Relaxed structures from a DFT study of Ti on Si's site at the 90° Shockley partial in Si (Fd-3m)

They can include metastable forms and reference structures, such as a clean host or a free molecule. Learned potentials proposed many of the starting structures, and made any amorphous part.

The defect in the dipole's cell (Si575Ti), relaxed in r2SCAN:
576
Lattice="18.8602 -18.9094 0.0129 21.0645 18.9094 -0.0214 0 0 15.3992" pbc="T T T"
Si 19.641 -16.154 0.018
Si 21.834 -15.367 0.012
Si 15.069 -12.998 0.014
Si 17.291 -12.204 0.015
Si 23.925 -12.163 0.012
Si 10.534 -9.866 0.011
Si 17.258 -9.839 0.012
Si 19.522 -6.687 0.01
Si 8.258 -5.885 0.01
Si 15.067 -5.894 0.004
Si 21.749 -5.898 0.007
Si 28.344 -5.93 0.022
Si 28.387 -3.586 0.03
Si 15.166 -3.526 0.002
Si 21.854 -3.538 0.008
Si 3.679 -2.76 0.02
Si 24.09 -2.75 0
Si 17.737 -0.393 0.008
Si 1.082 0.392 0.03
Si 34.015 2.705 0.014
Si 7.341 2.788 0.001
Si 20.26 2.752 0.005
Si 13.745 2.896 0.017
Si 29.331 3.431 0.045
Si 22.51 3.546 0.005
Si 36.224 3.547 0.005
Si 15.953 3.607 0.007
Si 29.359 5.828 0.021
Si 16.015 5.942 0.01
Si 22.617 5.904 0.004
Si 31.606 6.642 -0.002
Si 18.226 6.712 0.003
Si 24.861 6.678 0.007
Si 24.89 9.045 0.004
Si 11.646 9.063 -0.009
Si 18.248 9.057 0.006
Si 13.85 9.826 0.026
Si 20.455 9.849 -0.001
Si 27.125 9.827 0.015
Si 20.421 12.204 -0.003
Si 27.102 12.202 0.002
Si 16.021 12.941 -0.011
Si 22.63 12.994 -0.005
Si 22.536 15.352 -0.007
Si 18.104 16.133 -0.011
Si 3.348 -0.402 0.081
Si 7.63 0.426 0.072
Si 13.827 12.159 0.058
Si 30.6 -2.854 0.157
Si 13.349 0.614 0.263
Si 31.137 -0.611 0.661
Si 11.136 0.616 1.255
Si 33.34 -0.609 1.66
Si 20.662 -9.893 1.828
Si 11.719 -3.424 1.806
Si 10.579 2.867 1.76
Si 16.322 -16.151 1.942
Si 18.523 -15.349 1.944
Si 18.421 -12.993 1.936
Si 25.026 -12.961 1.922
Si 13.894 -12.257 1.937
Si 20.64 -12.234 1.923
Si 13.864 -9.862 1.914
Si 27.191 -9.82 1.907
Si 16.096 -9.062 1.919
Si 29.408 -9.095 1.927
Si 9.427 -9.042 1.943
Si 22.836 -9.037 1.923
Si 29.401 -6.776 1.933
Si 16.162 -6.684 1.942
Si 22.839 -6.685 1.929
Si 9.433 -6.638 1.93
Si 18.402 -5.879 1.919
Si 25.055 -5.906 1.924
Si 11.685 -5.823 1.869
Si 25.145 -3.553 1.927
Si 4.833 -3.537 1.949
Si 18.51 -3.521 1.926
Si 33.749 -2.898 1.928
Si 14.056 -2.699 1.908
Si 20.77 -2.745 1.929
Si 21.047 -0.395 1.912
Si 27.615 -0.426 1.884
Si 23.32 0.394 1.863
Si 37.708 0.399 1.915
Si 23.621 2.743 1.918
Si 4.078 2.754 1.933
Si 16.967 2.758 1.937
Si 32.73 3.383 1.93
Si 19.193 3.548 1.933
Si 25.915 3.491 1.915
Si 6.227 3.605 1.905
Si 12.712 3.731 1.921
Si 32.718 5.799 1.92
Si 19.297 5.903 1.929
Si 25.987 5.868 1.921
Si 12.735 6.038 1.931
Si 14.95 6.74 1.935
Si 21.521 6.698 1.928
Si 8.343 6.767 1.862
Si 28.264 9.028 1.938
Si 14.954 9.067 1.946
Si 21.554 9.058 1.927
Si 17.153 9.848 1.93
Si 23.779 9.845 1.926
Si 17.117 12.191 1.928
Si 23.754 12.21 1.924
Si 19.309 12.988 1.923
Si 25.978 13.007 1.927
Si 19.211 15.338 1.915
Si 21.396 16.141 1.916
Si 21.081 18.499 1.927
Si 31.594 -6.011 2.021
Si 27.361 -2.784 1.957
Si 7.057 -2.708 1.957
Si 14.53 -0.371 2.009
Si 4.48 0.409 2.001
Si 16.747 0.405 1.961
Si 30.383 2.646 2.03
Si 28.249 6.628 1.96
Si 31.575 -3.687 2.09
Si 6.793 -0.342 2.107
Si 29.811 0.339 2.322
Si 11.234 -0.342 3.462
Si 34.247 0.329 3.678
Si 9.469 3.683 3.695
Si 26.093 -9.07 3.84
Si 12.772 -9.031 3.847
Si 12.789 -6.632 3.825
Si 24.094 -2.737 3.848
Si 10.659 -2.649 3.754
Si 24.305 -0.388 3.824
Si 36.563 -0.42 3.784
Si 1.103 0.402 3.846
Si 26.521 0.378 3.776
Si 33.976 2.692 3.829
Si 13.685 2.783 3.827
Si 22.524 3.542 3.845
Si 36.198 3.514 3.837
Si 22.628 5.905 3.847
Si 9.451 6.008 3.764
Si 24.875 6.683 3.844
Si 24.909 9.059 3.845
Si 20.412 12.194 3.848
Si 27.145 12.251 3.847
Si 22.619 12.984 3.846
Si 22.518 15.34 3.841
Si 18.108 16.144 3.838
Si 19.647 -16.148 3.87
Si 21.835 -15.349 3.871
Si 15.05 -13.035 3.859
Si 21.739 -13 3.863
Si 17.27 -12.246 3.862
Si 23.929 -12.197 3.858
Si 10.544 -9.872 3.863
Si 17.12 -9.899 3.857
Si 23.895 -9.854 3.856
Ti 19.476 -9.049 3.863
Si 26.094 -6.741 3.85
Si 19.546 -6.546 3.854
Si 28.309 -6.04 3.854
Si 15.051 -5.868 3.864
Si 21.783 -5.859 3.856
Si 8.321 -5.805 3.864
Si 28.332 -3.732 3.863
Si 34.817 -3.612 3.88
Si 15.127 -3.491 3.869
Si 21.873 -3.514 3.851
Si 8.31 -3.39 3.854
Si 3.654 -2.769 3.865
Si 17.42 -2.74 3.866
Si 3.335 -0.409 3.871
Si 17.724 -0.39 3.921
Si 13.431 0.426 3.901
Si 19.996 0.399 3.872
Si 26.989 2.704 3.877
Si 20.273 2.75 3.855
Si 7.296 2.891 3.857
Si 15.902 3.556 3.857
Si 29.356 5.822 3.916
Si 15.993 5.908 3.859
Si 31.607 6.634 3.855
Si 18.208 6.689 3.853
Si 11.643 6.773 3.852
Si 18.237 9.039 3.85
Si 11.64 9.093 3.859
Si 13.858 9.817 3.878
Si 20.445 9.838 3.852
Si 27.148 9.859 3.855
Si 13.841 12.139 3.91
Si 16.019 12.956 3.862
Si 30.466 -2.87 4.025
Si 29.325 3.423 3.979
Si 7.704 0.601 4.123
Si 29.91 -0.619 4.53
Si 9.908 0.607 5.124
Si 27.696 -0.613 5.522
Si 10.446 2.851 5.628
Si 11.709 -3.434 5.739
Si 33.413 -0.434 5.716
Si 37.695 0.391 5.704
Si 8.358 6.748 5.715
Si 21.102 18.507 5.743
Si 16.296 -16.16 5.787
Si 18.506 -15.362 5.794
Si 18.41 -13.003 5.794
Si 25.025 -12.946 5.797
Si 13.938 -12.209 5.785
Si 20.632 -12.249 5.806
Si 13.889 -9.831 5.786
Si 27.198 -9.829 5.76
Si 22.822 -9.056 5.791
Si 29.403 -9.065 5.794
Si 9.425 -9.048 5.79
Si 16.117 -9.048 5.8
Si 16.177 -6.68 5.777
Si 22.82 -6.708 5.785
Si 29.398 -6.743 5.802
Si 9.432 -6.647 5.786
Si 31.602 -6.001 5.844
Si 18.416 -5.88 5.797
Si 25.031 -5.94 5.777
Si 11.679 -5.832 5.764
Si 4.818 -3.554 5.78
Si 25.093 -3.604 5.778
Si 18.525 -3.526 5.792
Si 27.302 -2.895 5.769
Si 33.704 -2.796 5.785
Si 7.027 -2.711 5.771
Si 14.017 -2.694 5.818
Si 20.783 -2.745 5.78
Si 21.065 -0.396 5.791
Si 4.319 0.402 5.822
Si 16.589 0.411 5.845
Si 23.305 0.407 5.773
Si 4.082 2.766 5.785
Si 16.954 2.752 5.784
Si 23.6 2.756 5.781
Si 19.19 3.541 5.776
Si 25.875 3.528 5.781
Si 32.856 3.505 5.787
Si 6.237 3.627 5.801
Si 12.658 3.584 5.754
Si 12.703 5.929 5.762
Si 19.295 5.9 5.777
Si 25.972 5.894 5.78
Si 32.781 5.879 5.776
Si 14.915 6.697 5.784
Si 21.523 6.689 5.773
Si 28.227 6.664 5.81
Si 14.937 9.036 5.799
Si 21.554 9.049 5.773
Si 28.255 9.049 5.787
Si 17.144 9.817 5.776
Si 23.779 9.833 5.772
Si 17.12 12.158 5.773
Si 23.75 12.198 5.768
Si 19.305 12.987 5.771
Si 25.971 12.992 5.77
Si 19.215 15.344 5.766
Si 21.403 16.145 5.767
Si 20.65 -9.911 5.898
Si 31.579 -3.679 5.898
Si 6.528 -0.377 5.883
Si 14.266 -0.333 5.946
Si 30.633 2.678 5.89
Si 31.229 0.37 6.177
Si 9.814 -0.374 7.309
Si 26.777 0.332 7.538
Si 10.407 -2.682 7.596
Si 24.454 -0.408 7.64
Si 34.517 0.37 7.602
Si 9.465 3.675 7.587
Si 9.443 5.998 7.641
Si 19.641 -16.155 7.72
Si 21.835 -15.369 7.728
Si 15.069 -12.998 7.715
Si 21.748 -13.018 7.728
Si 17.291 -12.205 7.719
Si 23.925 -12.162 7.712
Si 10.535 -9.866 7.722
Si 17.259 -9.84 7.714
Si 23.921 -9.818 7.717
Si 12.765 -9.052 7.708
Si 19.484 -9.051 7.74
Si 26.124 -9.037 7.692
Si 12.81 -6.666 7.676
Si 19.522 -6.689 7.712
Si 26.132 -6.697 7.702
Si 8.258 -5.885 7.71
Si 15.068 -5.895 7.705
Si 21.749 -5.898 7.71
Si 28.343 -5.93 7.723
Si 28.387 -3.585 7.731
Si 34.808 -3.634 7.685
Si 8.185 -3.512 7.698
Si 15.166 -3.527 7.705
Si 21.854 -3.538 7.709
Si 3.679 -2.76 7.72
Si 24.09 -2.751 7.701
Si 17.436 -2.739 7.713
Si 17.737 -0.394 7.717
Si 36.725 -0.412 7.664
Si 1.082 0.392 7.73
Si 19.978 0.403 7.696
Si 27.024 2.693 7.667
Si 34.015 2.704 7.714
Si 7.341 2.789 7.701
Si 20.26 2.751 7.706
Si 13.745 2.895 7.716
Si 29.331 3.431 7.747
Si 22.51 3.546 7.706
Si 36.224 3.547 7.705
Si 15.953 3.607 7.706
Si 29.359 5.828 7.722
Si 16.015 5.942 7.709
Si 22.617 5.903 7.704
Si 31.606 6.642 7.7
Si 11.647 6.74 7.682
Si 18.226 6.712 7.703
Si 24.861 6.678 7.707
Si 24.89 9.045 7.703
Si 11.646 9.063 7.69
Si 18.248 9.057 7.704
Si 13.85 9.826 7.725
Si 20.455 9.849 7.698
Si 27.125 9.827 7.714
Si 20.421 12.204 7.696
Si 27.102 12.202 7.701
Si 16.021 12.941 7.689
Si 22.63 12.994 7.695
Si 22.536 15.352 7.692
Si 18.104 16.133 7.689
Si 3.349 -0.402 7.782
Si 7.63 0.426 7.772
Si 13.827 12.159 7.758
Si 30.6 -2.854 7.858
Si 13.349 0.613 7.962
Si 31.137 -0.61 8.362
Si 11.136 0.616 8.954
Si 33.34 -0.606 9.362
Si 11.718 -3.424 9.506
Si 10.58 2.867 9.459
Si 16.324 -16.147 9.642
Si 18.525 -15.347 9.645
Si 18.423 -12.99 9.64
Si 25.026 -12.961 9.623
Si 13.895 -12.256 9.638
Si 20.631 -12.201 9.638
Si 13.887 -9.863 9.631
Si 20.598 -9.842 9.65
Si 27.198 -9.82 9.612
Si 16.129 -9.063 9.639
Si 29.413 -9.095 9.629
Si 9.421 -9.042 9.646
Si 22.807 -9.041 9.634
Si 29.403 -6.776 9.633
Si 16.166 -6.686 9.64
Si 22.836 -6.691 9.633
Si 9.432 -6.638 9.631
Si 18.414 -5.904 9.636
Si 25.052 -5.908 9.626
Si 11.684 -5.823 9.57
Si 25.142 -3.556 9.628
Si 4.833 -3.538 9.648
Si 18.518 -3.539 9.64
Si 33.749 -2.896 9.629
Si 14.055 -2.699 9.609
Si 20.77 -2.749 9.63
Si 21.047 -0.397 9.613
Si 27.612 -0.428 9.584
Si 23.319 0.391 9.563
Si 37.709 0.402 9.615
Si 4.081 2.748 9.64
Si 23.62 2.74 9.618
Si 16.966 2.762 9.638
Si 32.732 3.384 9.631
Si 19.193 3.549 9.633
Si 25.914 3.489 9.615
Si 6.228 3.605 9.605
Si 12.713 3.731 9.62
Si 32.719 5.8 9.621
Si 19.297 5.904 9.629
Si 25.986 5.866 9.621
Si 12.736 6.038 9.63
Si 14.95 6.741 9.634
Si 21.521 6.698 9.628
Si 8.345 6.766 9.563
Si 28.259 9.027 9.64
Si 14.956 9.068 9.644
Si 21.553 9.057 9.626
Si 17.154 9.849 9.629
Si 23.778 9.845 9.625
Si 17.117 12.191 9.627
Si 23.754 12.21 9.623
Si 19.309 12.988 9.622
Si 25.977 13.006 9.626
Si 19.211 15.338 9.615
Si 21.396 16.141 9.616
Si 21.081 18.499 9.626
Si 31.595 -6.01 9.721
Si 27.359 -2.785 9.657
Si 7.057 -2.71 9.656
Si 14.529 -0.371 9.71
Si 4.482 0.404 9.704
Si 16.745 0.41 9.664
Si 30.383 2.645 9.731
Si 28.248 6.628 9.66
Si 31.576 -3.686 9.79
Si 6.795 -0.344 9.807
Si 29.809 0.339 10.023
Si 11.233 -0.341 11.161
Si 34.252 0.336 11.378
Si 9.471 3.682 11.395
Si 26.092 -9.069 11.539
Si 12.771 -9.032 11.546
Si 26.095 -6.742 11.55
Si 12.791 -6.631 11.524
Si 24.076 -2.758 11.548
Si 10.657 -2.648 11.453
Si 24.295 -0.404 11.524
Si 36.565 -0.418 11.484
Si 1.104 0.401 11.546
Si 26.513 0.37 11.475
Si 33.986 2.703 11.528
Si 13.685 2.785 11.527
Si 22.523 3.541 11.544
Si 36.21 3.531 11.536
Si 22.627 5.904 11.547
Si 9.453 6.006 11.464
Si 24.874 6.682 11.543
Si 24.905 9.058 11.545
Si 20.412 12.194 11.548
Si 27.144 12.25 11.546
Si 22.619 12.983 11.546
Si 22.518 15.338 11.541
Si 18.108 16.145 11.538
Si 19.648 -16.149 11.569
Si 21.834 -15.347 11.571
Si 15.063 -13.012 11.558
Si 21.736 -12.995 11.563
Si 17.287 -12.215 11.562
Si 23.927 -12.195 11.557
Si 10.542 -9.872 11.563
Si 23.892 -9.851 11.555
Si 17.26 -9.849 11.559
Si 19.484 -9.058 11.56
Si 19.521 -6.698 11.556
Si 28.31 -6.04 11.554
Si 15.054 -5.87 11.563
Si 21.746 -5.903 11.555
Si 8.32 -5.805 11.564
Si 28.332 -3.733 11.563
Si 34.818 -3.611 11.58
Si 15.127 -3.492 11.569
Si 21.849 -3.548 11.551
Si 8.309 -3.391 11.554
Si 3.654 -2.773 11.564
Si 17.421 -2.739 11.566
Si 3.334 -0.414 11.57
Si 17.723 -0.389 11.621
Si 13.429 0.428 11.6
Si 19.995 0.399 11.571
Si 26.985 2.698 11.576
Si 20.272 2.75 11.554
Si 7.298 2.891 11.556
Si 15.9 3.56 11.557
Si 29.354 5.82 11.615
Si 15.992 5.911 11.559
Si 31.605 6.633 11.554
Si 18.208 6.69 11.552
Si 11.645 6.773 11.552
Si 18.237 9.04 11.55
Si 11.647 9.093 11.559
Si 13.862 9.818 11.578
Si 20.445 9.838 11.551
Si 27.142 9.858 11.554
Si 13.843 12.14 11.61
Si 16.021 12.957 11.562
Si 30.465 -2.87 11.725
Si 29.322 3.421 11.679
Si 7.705 0.6 11.823
Si 29.908 -0.619 12.23
Si 9.908 0.607 12.824
Si 27.694 -0.615 13.222
Si 10.446 2.851 13.328
Si 11.708 -3.434 13.437
Si 33.414 -0.431 13.413
Si 37.696 0.394 13.404
Si 8.359 6.747 13.413
Si 21.102 18.507 13.442
Si 16.299 -16.157 13.486
Si 18.508 -15.359 13.492
Si 18.413 -13 13.489
Si 25.025 -12.946 13.495
Si 13.938 -12.207 13.483
Si 20.622 -12.211 13.489
Si 20.587 -9.853 13.474
Si 13.909 -9.831 13.469
Si 27.205 -9.829 13.454
Si 22.797 -9.059 13.48
Si 29.408 -9.064 13.491
Si 9.419 -9.048 13.485
Si 16.146 -9.049 13.481
Si 16.18 -6.681 13.478
Si 22.818 -6.713 13.481
Si 29.4 -6.742 13.501
Si 9.431 -6.647 13.485
Si 31.604 -6.001 13.543
Si 18.425 -5.902 13.48
Si 25.029 -5.943 13.475
Si 11.678 -5.831 13.461
Si 4.818 -3.555 13.48
Si 25.09 -3.607 13.477
Si 18.531 -3.542 13.478
Si 27.3 -2.897 13.468
Si 33.705 -2.793 13.483
Si 7.027 -2.712 13.47
Si 14.015 -2.693 13.516
Si 20.782 -2.748 13.478
Si 21.065 -0.399 13.489
Si 4.321 0.398 13.52
Si 16.586 0.416 13.541
Si 23.304 0.404 13.471
Si 4.085 2.76 13.477
Si 16.953 2.756 13.482
Si 23.6 2.754 13.48
Si 19.189 3.542 13.475
Si 25.873 3.527 13.48
Si 32.857 3.506 13.486
Si 6.238 3.627 13.5
Si 12.659 3.585 13.454
Si 12.704 5.929 13.462
Si 19.295 5.9 13.476
Si 25.97 5.893 13.479
Si 32.782 5.88 13.474
Si 14.916 6.698 13.485
Si 21.522 6.689 13.473
Si 28.226 6.663 13.509
Si 14.939 9.037 13.5
Si 21.553 9.049 13.473
Si 28.25 9.048 13.485
Si 17.146 9.817 13.477
Si 23.778 9.833 13.472
Si 17.121 12.158 13.472
Si 23.749 12.198 13.468
Si 19.305 12.987 13.471
Si 25.97 12.991 13.47
Si 19.215 15.344 13.465
Si 21.403 16.144 13.466
Si 31.58 -3.678 13.597
Si 6.529 -0.379 13.583
Si 14.265 -0.331 13.645
Si 30.634 2.678 13.588
Si 31.23 0.37 13.875
Si 9.815 -0.374 15.009
Si 26.777 0.332 15.237
Si 10.407 -2.682 15.296
Si 24.454 -0.408 15.339
Si 34.517 0.37 15.301
Si 9.465 3.675 15.287
Si 9.443 5.998 15.341
Si 21.747 -13.016 15.402
Si 23.922 -9.818 15.398
Si 12.764 -9.052 15.386
Si 19.483 -9.049 15.386
Si 26.124 -9.037 15.378
Si 12.81 -6.666 15.373
Si 26.132 -6.697 15.398
Si 34.808 -3.634 15.383
Si 8.185 -3.512 15.398
Si 17.435 -2.738 15.393
Si 36.725 -0.412 15.362
Si 19.978 0.403 15.392
Si 27.024 2.693 15.366
Si 11.647 6.74 15.382
